Relaxed structures from a DFT study of these cases:
- a regular Si-Si bond with added 2 H near the interface of nitrided SiO2 on Si(001)
- a regular Si-Si bond near the interface of nitrided SiO2 on Si(001)

They can include metastable forms and reference structures, such as a clean host or a free molecule. Learned potentials proposed many of the starting structures, and made any amorphous part.

A periodic cell (H7N9O79Si169), relaxed in r2SCAN:
264
Lattice="12.1738 0 0 0 12.1738 0 0.1774 0.0424 29.7856" pbc="T T T"
O 0.74 5.766 0.123
O 4.86 9.845 0.168
O 7.214 2.595 0.299
Si 10.699 11.711 0.337
Si 1.614 0.285 0.37
Si 4.027 5.383 0.547
Si 8.764 3.043 0.558
O 1.277 3.408 0.64
Si 10.761 7.88 0.593
Si 6.359 10.356 0.614
Si 5.782 1.915 0.664
Si 8.481 7 0.736
Si 3.413 9.282 0.726
Si 0.07 6.34 1.551
Si 9.79 1.253 1.731
Si 1.408 2.208 1.746
Si 10.941 9.871 1.812
Si 4.852 3.667 1.896
Si 8.609 4.963 1.88
Si 3.751 7.29 1.871
Si 7.344 8.644 1.915
Si 6.103 0.036 1.995
Si 2.417 10.938 1.97
Si 11.639 1.841 3.096
Si 10.557 5.443 3.084
Si 1.833 6.758 3.117
Si 8.024 0.618 3.212
Si 3.076 2.975 3.244
Si 6.735 4.326 3.192
Si 5.548 7.919 3.244
Si 9.161 9.289 3.249
Si 0.592 10.305 3.246
Si 4.239 11.647 3.295
Si 9.851 7.33 4.44
Si 0.03 0.03 4.527
Si 7.376 2.478 4.525
Si 11.051 3.651 4.516
Si 2.425 4.888 4.481
Si 6.143 6.107 4.596
Si 1.246 8.508 4.582
Si 4.891 9.765 4.566
Si 3.699 1.253 4.68
Si 8.572 11.034 4.658
Si 1.833 0.631 5.943
Si 5.572 1.865 5.94
Si 9.202 3.085 5.883
Si 0.657 4.282 5.906
Si 4.265 5.495 5.877
Si 8.021 6.727 5.863
Si 11.592 7.927 5.912
Si 3.078 9.142 5.921
Si 6.714 10.388 5.936
Si 10.421 11.623 5.955
Si 7.369 8.543 7.245
Si 6.132 0.032 7.304
Si 9.796 1.276 7.282
Si 1.255 2.474 7.288
Si 4.912 3.693 7.265
Si 8.594 4.912 7.254
Si 12.209 6.109 7.264
Si 3.688 7.313 7.27
Si 11.01 9.764 7.279
Si 2.467 10.97 7.274
Si 7.975 0.639 8.633
Si 3.093 3.072 8.634
Si 6.743 4.319 8.61
Si 10.4 5.521 8.636
Si 1.857 6.718 8.628
Si 5.534 7.933 8.61
Si 9.172 9.164 8.628
Si 0.661 10.364 8.64
Si 4.289 11.59 8.636
Si 11.609 1.879 8.652
Si 12.223 0.027 9.98
Si 3.67 1.236 9.991
Si 7.354 2.477 9.957
Si 11.017 3.713 9.999
Si 2.49 4.907 9.993
Si 6.136 6.131 9.998
Si 9.777 7.344 9.999
Si 1.263 8.542 9.999
Si 4.91 9.757 9.987
Si 8.57 10.983 9.995
Si 5.515 1.859 11.294
Si 9.176 3.108 11.315
Si 6.732 10.382 11.348
Si 10.411 11.582 11.335
Si 1.851 0.624 11.373
Si 0.681 4.284 11.361
Si 4.295 5.567 11.364
Si 7.955 6.73 11.37
Si 11.604 7.963 11.353
Si 3.085 9.14 11.366
Si 9.825 1.277 12.62
Si 4.92 3.697 12.623
Si 6.107 0.056 12.677
Si 1.266 2.452 12.743
Si 8.564 4.891 12.725
Si 12.247 6.133 12.673
Si 7.329 8.556 12.722
Si 10.989 9.776 12.74
Si 2.439 10.947 12.725
Si 3.702 7.376 12.805
Si 7.992 0.723 13.925
Si 3.161 3.069 14.018
Si 6.683 4.279 14.041
Si 10.461 5.469 14.014
Si 4.27 11.578 14.041
Si 11.59 1.823 14.083
Si 1.826 6.734 14.123
Si 9.153 9.153 14.072
Si 0.633 10.328 14.147
Si 5.551 7.998 14.175
Si 9.774 7.253 15.344
Si 8.513 11.085 15.269
Si 3.755 1.247 15.386
Si 7.377 2.476 15.387
Si 10.967 3.655 15.447
Si 2.487 4.846 15.379
Si 6.137 6.074 15.456
Si 4.954 9.891 15.544
Si 12.219 12.172 15.48
Si 1.185 8.513 15.582
Si 8.834 4.008 16.422
Si 5.76 1.303 16.635
Si 10.193 11.924 16.645
Si 1.846 0.912 16.72
Si 0.808 3.874 16.695
Si 4.163 5.825 16.706
Si 7.964 6.813 16.715
Si 6.623 11.226 16.677
H 9.815 1.183 16.839
Si 3.189 8.891 16.797
Si 11.375 8.019 16.855
H 10.788 9.381 16.948
O 3.697 7.357 17.041
O 7.299 8.415 17.007
O 1.306 2.389 17.231
H 5.557 1.809 18.02
O 0.633 4.82 18.018
O 2.295 12.157 18.003
O 4.257 5.164 18.207
N 9.99 11.216 18.242
O 9.113 3.505 18.261
N 7.212 10.802 18.332
N 3.033 9.494 18.441
O 0.435 10.409 18.4
H 9.634 4.285 18.543
Si 7.075 9.078 18.475
Si 1.967 10.788 18.816
Si 8.402 6.68 19.023
O 5.596 8.736 19.011
Si 8.517 11.668 19.045
O 8.327 1.153 19.128
Si 11.204 7.426 19.222
Si 11.22 10.507 19.224
O 8.142 8.266 19.431
Si 8.413 2.694 19.593
Si 0.844 5.197 19.572
O 7.156 5.808 19.568
Si 4.102 8.739 19.596
Si 3.829 5.588 19.717
N 9.951 6.126 19.673
O 0.438 6.768 19.735
O 6.926 3.248 19.928
O 3.743 7.19 19.943
O 2.361 4.968 20.062
N 10.967 8.958 20.063
O 11.906 4.355 20.409
O 1.981 11.033 20.413
O 11.348 11.648 20.395
Si 6.546 4.71 20.567
O 8.737 11.253 20.602
O 4.949 4.897 20.675
Si 10.385 4.805 20.808
N 9.429 3.278 20.866
O 4.067 9.618 20.967
Si 10.095 11.661 21.423
Si 2.933 10.569 21.634
Si 10.732 8.972 21.794
O 7.343 4.957 21.958
O 9.908 0.881 22.133
O 10.451 5.351 22.341
O 9.437 8.128 22.258
O 3.482 11.937 22.296
Si 9.354 2.364 22.378
O 10.436 10.453 22.412
O 12.045 8.46 22.596
O 2.177 9.697 22.755
O 5.846 0.513 23.076
O 7.879 2.197 23.06
O 10.405 2.999 23.408
Si 7.052 5.618 23.406
O 5.455 5.504 23.48
Si 4.307 0.321 23.553
O 0.419 4.465 23.641
Si 10.987 4.487 23.616
O 7.434 7.183 23.557
Si 0.958 9.104 23.613
Si 8.751 8.123 23.739
Si 6.986 1.202 24.003
O 2.905 5.225 23.998
O 3.854 1.776 24.147
O 8.406 9.608 24.315
O 7.802 4.75 24.548
O 0.373 10.281 24.542
Si 4.373 5.42 24.645
O 1.435 7.914 24.597
O 7.898 12.201 24.581
Si 1.588 4.643 24.732
H 9.665 7.48 24.675
O 4.16 11.404 24.741
O 10.375 5.014 25.006
O 10.285 11.438 25.073
O 6.183 1.942 25.241
Si 8.737 10.961 25.16
Si 4.625 2.45 25.439
O 1.877 3.286 25.549
O 4.663 4.073 25.501
O 4.506 6.784 25.502
Si 8.953 4.608 25.686
Si 11.661 10.906 25.726
O 1.143 5.659 25.883
O 5.352 9.387 25.882
Si 0.904 7.229 25.964
Si 4.358 10.655 26.142
O 11.502 7.412 26.221
O 9.022 3.1 26.265
Si 5.25 7.862 26.46
O 0.352 12.034 26.488
O 2.973 10.014 26.709
O 8.377 10.731 26.715
O 6.726 7.354 26.792
N 3.766 2.03 26.893
O 8.659 5.607 26.898
O 11.25 9.855 26.875
Si 2.284 2.918 27.078
O 1.679 7.804 27.244
O 9.21 8.158 27.229
Si 10.805 8.38 27.308
O 4.86 11.741 27.252
O 10.788 1.461 27.47
Si 8.124 6.997 27.496
Si 9.385 2.233 27.596
O 1.143 2.008 27.728
Si 2.858 8.755 27.736
Si 12.238 0.826 27.761
H 7.259 1.314 27.822
O 4.282 7.963 27.759
N 8.226 1.016 27.87
Si 4.21 0.838 28.048
O 2.337 4.229 28.052
Si 8.446 11.518 28.13
O 9.541 3.291 28.832
O 11.33 8.089 28.793
O 9.87 11.301 28.898
O 2.946 0.408 28.969
O 5.347 1.481 29.003
O 7.298 10.819 29.027
O 7.906 6.821 29.071
H 5.104 5.623 29.165
O 2.554 9.206 29.242
N 0.211 0.096 29.344
Si 2.085 4.695 29.604

A periodic cell (H7N9O79Si169), relaxed in r2SCAN:
264
Lattice="12.1738 0 0 0 12.1738 0 0.1774 0.0424 29.7856" pbc="T T T"
O 0.741 5.768 0.124
O 4.859 9.846 0.166
O 7.211 2.598 0.298
Si 10.696 11.716 0.335
Si 1.61 0.287 0.367
Si 4.028 5.385 0.545
Si 8.762 3.047 0.557
O 1.282 3.408 0.632
Si 10.763 7.882 0.59
Si 6.357 10.36 0.612
Si 5.779 1.917 0.662
Si 8.483 7.002 0.729
Si 3.413 9.28 0.724
Si 0.07 6.342 1.551
Si 9.788 1.258 1.73
Si 1.407 2.21 1.743
Si 10.94 9.875 1.809
Si 4.851 3.668 1.895
Si 8.609 4.968 1.879
Si 3.753 7.291 1.87
Si 7.344 8.646 1.909
Si 6.102 0.039 1.995
Si 2.415 10.938 1.965
Si 11.639 1.845 3.094
Si 10.556 5.446 3.084
Si 1.833 6.76 3.116
Si 8.023 0.62 3.211
Si 3.075 2.977 3.243
Si 6.734 4.329 3.19
Si 5.55 7.921 3.241
Si 9.161 9.291 3.245
Si 0.59 10.308 3.244
Si 4.237 11.647 3.292
Si 9.852 7.334 4.44
Si 0.03 0.033 4.524
Si 7.375 2.481 4.524
Si 11.052 3.654 4.514
Si 2.425 4.89 4.478
Si 6.144 6.11 4.595
Si 1.247 8.512 4.58
Si 4.892 9.767 4.563
Si 3.697 1.253 4.678
Si 8.573 11.036 4.657
Si 1.832 0.632 5.943
Si 5.57 1.867 5.936
Si 9.204 3.086 5.88
Si 0.658 4.285 5.904
Si 4.265 5.498 5.874
Si 8.023 6.729 5.862
Si 11.595 7.928 5.912
Si 3.079 9.145 5.92
Si 6.715 10.389 5.933
Si 10.423 11.624 5.955
Si 7.373 8.544 7.244
Si 6.132 0.034 7.3
Si 9.799 1.278 7.282
Si 1.257 2.478 7.286
Si 4.909 3.695 7.26
Si 8.598 4.913 7.25
Si 12.213 6.11 7.264
Si 3.688 7.315 7.268
Si 11.015 9.766 7.28
Si 2.466 10.972 7.275
Si 7.975 0.637 8.63
Si 3.091 3.078 8.636
Si 6.744 4.316 8.599
Si 10.403 5.523 8.635
Si 1.86 6.719 8.632
Si 5.536 7.932 8.604
Si 9.178 9.163 8.629
Si 0.664 10.361 8.646
Si 4.289 11.597 8.634
Si 11.612 1.885 8.651
Si 7.354 2.477 9.949
Si 12.231 0.034 9.977
Si 3.672 1.245 9.992
Si 11.023 3.719 10
Si 2.49 4.911 10.003
Si 6.137 6.125 9.986
Si 9.782 7.342 10.003
Si 1.262 8.536 10.008
Si 4.912 9.76 9.974
Si 8.578 10.984 9.994
Si 5.521 1.866 11.295
Si 9.174 3.114 11.303
Si 6.737 10.369 11.335
Si 10.421 11.591 11.334
Si 1.857 0.629 11.375
Si 0.677 4.299 11.376
Si 4.309 5.561 11.365
Si 7.954 6.712 11.358
Si 11.604 7.952 11.37
Si 3.098 9.135 11.358
Si 9.842 1.298 12.609
Si 4.939 3.7 12.643
Si 6.112 0.046 12.656
Si 1.278 2.463 12.745
Si 8.572 4.885 12.725
Si 12.234 6.132 12.72
Si 7.32 8.532 12.704
Si 11 9.789 12.736
Si 2.443 10.941 12.712
Si 3.706 7.367 12.797
Si 7.993 0.75 13.891
Si 3.168 3.089 14.028
Si 9.134 9.16 14.031
Si 4.281 11.567 14.02
Si 11.588 1.878 14.083
Si 6.705 4.298 14.065
Si 10.415 5.51 14.059
Si 1.838 6.762 14.134
Si 0.652 10.321 14.148
Si 5.554 7.982 14.178
Si 8.426 11.089 15.208
Si 12.212 0.036 15.422
Si 3.753 1.235 15.354
Si 7.346 2.448 15.373
Si 2.506 4.876 15.388
Si 9.844 7.35 15.391
Si 11.086 3.724 15.482
Si 6.151 6.079 15.501
Si 4.931 9.879 15.536
Si 1.132 8.492 15.626
H 8.568 4.986 16.421
Si 10.373 11.149 16.435
H 10.776 9.724 16.527
Si 5.735 1.288 16.635
Si 9.031 3.565 16.573
Si 1.855 0.889 16.686
Si 7.972 6.963 16.702
Si 6.593 11.218 16.666
Si 0.895 3.893 16.759
Si 4.163 5.823 16.754
Si 11.666 7.218 16.813
Si 3.166 8.875 16.791
O 7.282 8.493 17.007
O 3.731 7.368 17.064
O 1.342 2.355 17.201
H 5.553 1.809 18.017
O 2.308 12.136 17.971
O 9.042 3.397 18.214
O 0.887 4.667 18.175
O 4.188 5.164 18.26
N 7.276 10.797 18.307
N 10.105 11.434 18.263
H 10.559 0.165 18.427
N 3.042 9.491 18.442
O 0.441 10.419 18.401
Si 7.086 9.085 18.508
Si 1.992 10.785 18.803
Si 8.444 6.668 19.006
O 5.608 8.79 19.043
Si 8.463 11.706 19.082
O 8.303 1.14 19.192
Si 11.231 7.38 19.178
Si 11.309 10.452 19.328
O 8.159 8.266 19.422
Si 8.41 2.742 19.54
O 7.178 5.807 19.528
Si 4.106 8.757 19.61
Si 0.895 5.182 19.686
N 9.963 6.17 19.702
Si 3.831 5.606 19.788
O 0.453 6.751 19.786
O 6.917 3.255 19.941
O 3.77 7.216 19.969
N 10.989 8.945 20.081
O 2.394 5.018 20.267
O 1.975 11.05 20.398
O 11.355 11.663 20.423
O 11.91 4.343 20.453
Si 6.576 4.73 20.56
O 8.773 11.184 20.579
O 4.988 4.935 20.704
N 9.419 3.277 20.843
Si 10.371 4.801 20.764
O 4.062 9.652 20.971
Si 10.086 11.646 21.453
Si 2.916 10.588 21.634
Si 10.722 8.941 21.817
O 7.374 5.003 21.947
O 9.847 0.872 22.118
Si 9.327 2.381 22.349
O 10.427 5.339 22.317
O 9.407 8.133 22.268
O 3.457 11.954 22.303
O 10.448 10.438 22.425
O 12.027 8.433 22.625
O 2.142 9.706 22.732
O 7.856 2.213 23.049
O 5.834 0.509 23.081
O 10.395 2.985 23.383
Si 7.052 5.627 23.402
O 5.457 5.484 23.474
Si 4.295 0.326 23.559
O 0.414 4.451 23.618
Si 10.979 4.478 23.579
O 7.406 7.199 23.58
Si 0.95 9.101 23.62
Si 8.726 8.131 23.753
Si 6.977 1.214 23.997
O 2.9 5.229 23.996
O 3.846 1.78 24.152
O 8.392 9.625 24.314
O 7.803 4.758 24.545
O 0.365 10.281 24.545
O 7.9 0.045 24.573
Si 4.371 5.42 24.637
O 1.454 7.926 24.604
Si 1.575 4.64 24.715
H 9.646 7.492 24.686
O 4.143 11.4 24.738
O 10.38 5.006 24.979
O 10.282 11.442 25.07
O 6.176 1.949 25.24
Si 8.73 10.976 25.16
Si 4.619 2.457 25.441
O 1.871 3.289 25.544
O 4.654 4.079 25.505
O 4.515 6.789 25.485
Si 8.964 4.614 25.672
Si 11.658 10.914 25.729
O 1.119 5.657 25.861
O 5.352 9.391 25.88
Si 0.905 7.227 25.96
Si 4.35 10.652 26.141
O 11.504 7.434 26.212
O 9.023 3.11 26.262
Si 5.256 7.863 26.451
O 0.349 12.046 26.482
O 2.969 10.003 26.709
O 8.37 10.745 26.714
O 6.733 7.358 26.785
N 3.76 2.036 26.895
O 8.682 5.622 26.881
O 11.25 9.87 26.885
Si 2.278 2.927 27.073
O 1.685 7.783 27.245
O 9.212 8.173 27.233
O 4.849 11.743 27.247
Si 10.808 8.391 27.308
O 10.784 1.467 27.47
Si 8.132 7.001 27.488
Si 9.382 2.243 27.593
O 1.139 2.017 27.728
Si 2.861 8.742 27.734
Si 12.235 0.834 27.759
H 7.255 1.326 27.82
O 4.288 7.956 27.752
N 8.222 1.027 27.868
Si 4.204 0.842 28.046
O 2.331 4.241 28.044
Si 8.44 11.53 28.13
O 9.538 3.299 28.831
O 11.337 8.09 28.79
O 9.863 11.309 28.899
O 2.941 0.41 28.966
O 5.343 1.48 29.002
O 7.291 10.829 29.024
O 7.912 6.815 29.063
H 5.11 5.627 29.167
O 2.557 9.194 29.239
N 0.208 0.1 29.341
Si 2.086 4.699 29.6

A periodic cell (H7N9O79Si169, charge +1, net moment 1 μB), relaxed in r2SCAN:
264
Lattice="12.1738 0 0 0 12.1738 0 0.1774 0.0424 29.7856" pbc="T T T"
O 0.738 5.758 0.14
O 4.853 9.843 0.182
O 7.208 2.581 0.323
Si 10.69 11.721 0.334
Si 1.605 0.278 0.366
Si 4.025 5.379 0.548
Si 8.756 3.044 0.554
O 1.286 3.398 0.641
Si 10.763 7.878 0.597
Si 6.351 10.363 0.609
Si 5.771 1.906 0.663
Si 8.48 6.993 0.727
Si 3.404 9.274 0.721
Si 0.069 6.336 1.561
Si 9.787 1.258 1.744
Si 1.405 2.205 1.753
Si 10.93 9.873 1.818
Si 4.848 3.665 1.907
Si 8.602 4.961 1.893
Si 3.746 7.283 1.882
Si 7.339 8.64 1.911
Si 6.093 0.033 2.014
Si 2.408 10.931 1.976
Si 11.636 1.84 3.105
Si 10.55 5.438 3.092
Si 1.828 6.755 3.127
Si 8.018 0.616 3.217
Si 6.73 4.32 3.199
Si 5.545 7.918 3.244
Si 9.152 9.285 3.249
Si 0.582 10.305 3.249
Si 3.075 2.97 3.253
Si 4.229 11.637 3.304
Si 12.197 0.028 4.542
Si 7.368 2.474 4.543
Si 11.047 3.649 4.529
Si 2.421 4.885 4.495
Si 9.844 7.324 4.452
Si 6.138 6.103 4.607
Si 1.24 8.505 4.593
Si 4.887 9.756 4.581
Si 3.688 1.248 4.694
Si 8.565 11.028 4.668
Si 9.199 3.079 5.893
Si 0.652 4.278 5.917
Si 4.261 5.49 5.886
Si 8.014 6.722 5.873
Si 11.586 7.922 5.922
Si 3.071 9.136 5.933
Si 6.71 10.384 5.947
Si 1.826 0.624 5.957
Si 5.564 1.857 5.952
Si 10.415 11.614 5.965
Si 6.126 0.026 7.319
Si 9.791 1.27 7.295
Si 1.25 2.47 7.303
Si 4.904 3.687 7.279
Si 8.588 4.905 7.268
Si 12.204 6.103 7.28
Si 3.681 7.305 7.286
Si 7.364 8.535 7.26
Si 11.004 9.756 7.295
Si 2.46 10.963 7.291
Si 7.971 0.632 8.644
Si 6.738 4.31 8.621
Si 1.851 6.71 8.645
Si 5.528 7.925 8.621
Si 9.168 9.155 8.642
Si 4.284 11.584 8.649
Si 11.604 1.872 8.664
Si 3.085 3.069 8.65
Si 10.394 5.516 8.651
Si 0.655 10.351 8.657
Si 12.22 0.02 9.991
Si 3.667 1.232 10.004
Si 7.352 2.469 9.97
Si 11.011 3.705 10.014
Si 2.482 4.901 10.016
Si 6.132 6.122 10.012
Si 9.771 7.336 10.018
Si 1.254 8.529 10.022
Si 4.9 9.748 9.996
Si 8.565 10.976 10.008
Si 5.516 1.853 11.305
Si 9.173 3.101 11.331
Si 10.408 11.577 11.345
Si 1.85 0.614 11.381
Si 0.67 4.28 11.383
Si 4.295 5.558 11.382
Si 7.95 6.718 11.388
Si 11.593 7.949 11.381
Si 3.078 9.133 11.38
Si 6.724 10.367 11.351
Si 9.822 1.268 12.635
Si 4.933 3.689 12.641
Si 6.093 0.036 12.676
Si 1.269 2.441 12.748
Si 8.562 4.88 12.746
Si 12.225 6.118 12.713
Si 7.32 8.548 12.732
Si 2.428 10.94 12.739
Si 3.696 7.367 12.817
Si 10.987 9.777 12.754
Si 7.978 0.693 13.919
Si 3.17 3.052 14.02
Si 4.262 11.565 14.048
Si 11.601 1.799 14.091
Si 6.693 4.278 14.07
Si 10.436 5.456 14.07
Si 1.821 6.729 14.139
Si 9.14 9.161 14.076
Si 5.542 7.995 14.191
Si 0.626 10.327 14.17
Si 8.489 11.077 15.296
Si 3.744 1.23 15.392
Si 7.331 2.425 15.367
Si 2.519 4.84 15.363
Si 9.78 7.285 15.364
Si 11.05 3.633 15.463
Si 6.139 6.078 15.478
Si 12.206 12.165 15.517
Si 1.173 8.507 15.595
Si 4.941 9.89 15.561
H 8.573 4.961 16.415
Si 9 3.526 16.588
Si 1.848 0.903 16.744
Si 5.734 1.286 16.657
Si 0.875 3.876 16.712
Si 4.162 5.823 16.73
Si 7.922 6.96 16.723
Si 6.599 11.219 16.716
Si 10.171 11.901 16.679
Si 3.172 8.889 16.815
H 9.789 1.168 16.86
Si 11.376 8.037 16.888
H 10.807 9.41 16.921
O 3.69 7.355 17.033
O 7.262 8.496 17.014
O 1.348 2.391 17.258
H 5.547 1.841 18.023
O 0.725 4.881 17.977
O 2.303 12.143 18.014
O 8.98 3.394 18.221
O 4.224 5.158 18.221
N 9.957 11.197 18.264
O 0.412 10.431 18.412
N 7.175 10.8 18.368
Si 7.039 9.088 18.524
N 3.006 9.484 18.455
Si 1.947 10.784 18.835
Si 8.397 6.659 19.022
O 5.559 8.715 19.019
Si 8.487 11.649 19.096
O 8.266 1.097 19.21
Si 11.182 7.432 19.264
Si 11.202 10.516 19.254
O 8.112 8.249 19.431
Si 8.378 2.687 19.544
O 7.15 5.768 19.522
Si 0.839 5.202 19.559
Si 4.069 8.728 19.618
Si 3.807 5.578 19.742
N 9.939 6.178 19.678
O 0.425 6.768 19.743
O 6.887 3.22 19.959
O 3.705 7.182 19.952
O 2.342 4.958 20.089
N 10.966 8.971 20.091
O 11.877 4.317 20.299
O 1.963 11.029 20.429
O 11.322 11.67 20.409
Si 6.541 4.695 20.56
O 8.735 11.172 20.63
Si 10.357 4.769 20.712
O 4.945 4.908 20.683
N 9.396 3.266 20.831
O 4.045 9.613 20.981
Si 10.073 11.653 21.448
Si 2.917 10.571 21.652
Si 10.729 8.976 21.825
O 7.337 4.996 21.944
O 9.834 0.872 22.137
Si 9.315 2.377 22.345
O 10.48 5.324 22.252
O 9.425 8.143 22.282
O 3.475 11.938 22.303
O 10.459 10.463 22.444
O 12.038 8.449 22.622
O 2.163 9.705 22.775
O 5.84 0.504 23.095
O 7.846 2.227 23.058
O 10.381 2.996 23.374
Si 7.034 5.636 23.396
Si 10.985 4.48 23.545
O 5.438 5.501 23.479
Si 4.299 0.318 23.562
O 0.419 4.435 23.61
O 7.401 7.206 23.561
Si 0.952 9.097 23.634
Si 8.72 8.141 23.751
Si 6.98 1.219 24.003
O 2.889 5.234 24.016
O 3.846 1.773 24.156
O 8.378 9.632 24.317
O 7.786 4.772 24.544
O 7.908 0.06 24.59
Si 4.363 5.42 24.649
O 1.445 7.908 24.612
O 0.367 10.263 24.577
Si 1.563 4.633 24.721
H 9.618 7.501 24.706
O 4.14 11.4 24.75
O 10.371 5.038 24.929
O 10.28 11.434 25.096
Si 8.724 10.979 25.162
O 6.176 1.948 25.253
Si 4.619 2.453 25.441
O 4.648 4.074 25.51
O 4.511 6.78 25.513
O 1.863 3.283 25.552
Si 8.97 4.636 25.645
Si 11.657 10.909 25.747
O 1.083 5.641 25.868
O 5.347 9.384 25.891
Si 0.893 7.215 25.966
Si 4.343 10.645 26.145
O 11.496 7.444 26.227
O 9.045 3.134 26.253
Si 5.255 7.859 26.467
O 0.348 12.052 26.493
O 2.962 9.995 26.716
O 8.354 10.745 26.719
O 6.735 7.361 26.805
N 3.759 2.032 26.901
O 8.705 5.64 26.864
O 11.256 9.882 26.925
Si 2.279 2.924 27.075
O 1.688 7.759 27.251
O 9.212 8.188 27.275
Si 10.809 8.4 27.326
O 4.843 11.732 27.261
O 10.789 1.486 27.493
Si 8.14 7.002 27.49
Si 9.384 2.26 27.579
H 7.258 1.33 27.705
Si 2.856 8.73 27.734
Si 12.236 0.841 27.762
N 8.219 1.044 27.844
O 1.147 2.016 27.752
O 4.29 7.957 27.772
Si 4.197 0.835 28.046
O 2.332 4.239 28.051
Si 8.429 11.546 28.121
O 9.523 3.307 28.834
O 11.348 8.085 28.807
O 9.845 11.334 28.909
O 2.939 0.399 28.978
O 5.33 1.472 29.014
O 7.283 10.854 29.034
O 7.92 6.784 29.067
H 5.118 5.625 29.181
O 2.548 9.186 29.244
N 0.203 0.101 29.352
Si 2.083 4.692 29.602
